Relaxed point defects in Hf2N (P42/mnm)

Each is one defect in a periodic cell, named by the atoms that it adds and removes. Nearby atoms may have rearranged, and its site needn't be the most stable one. Unless it was free, the lattice is the bulk crystal's, which may come from another functional.

One N vacancy (Hf32N15), relaxed in r2SCAN:
47
Lattice="5.3247 5.3247 -6.4996 5.3247 -5.3247 -6.4996 -5.3247 -5.3247 -6.4996" pbc="T T T"
Hf 4.228 -4.228 -17.8
Hf 4.232 -4.232 -14.62
N 2.661 -2.661 -14.613
Hf 1.562 -3.73 -12.999
Hf 3.73 -1.562 -12.999
Hf 1.102 -6.4 -11.377
Hf -1.102 -4.249 -11.377
Hf 4.232 -4.232 -11.378
N 2.661 -2.661 -11.385
Hf 6.4 -1.102 -11.377
Hf 4.249 1.102 -11.377
Hf 1.097 -1.097 -11.3
Hf -1.565 -1.565 -9.765
Hf 1.565 1.565 -9.765
Hf -1.576 -6.901 -9.749
N 0 -5.325 -9.749
Hf 1.576 -3.749 -9.749
Hf 3.749 -1.576 -9.749
N 0 0 -9.689
N 5.325 0 -9.749
Hf 6.901 1.576 -9.749
Hf 4.228 -4.228 -8.198
Hf 1.075 -6.426 -8.122
Hf -1.075 -4.223 -8.122
N -2.675 -2.675 -8.125
N 2.664 -2.664 -8.114
Hf 1.093 -1.093 -8.121
Hf 6.426 -1.075 -8.122
Hf 4.223 1.075 -8.122
N 2.675 2.675 -8.125
N 0 -5.325 -6.5
Hf -3.771 -3.771 -6.5
Hf 1.595 -3.763 -6.5
Hf -1.578 -1.578 -6.5
Hf 3.763 -1.595 -6.5
N 0 0 -6.5
N 5.325 0 -6.5
Hf 1.578 1.578 -6.5
Hf 3.771 3.771 -6.5
N -2.675 -2.675 -4.874
N 2.664 -2.664 -4.886
Hf 1.093 -1.093 -4.879
N 2.675 2.675 -4.874
N 0 0 -3.31
Hf -1.565 -1.565 -3.234
Hf 1.565 1.565 -3.234
Hf 1.097 -1.097 -1.699
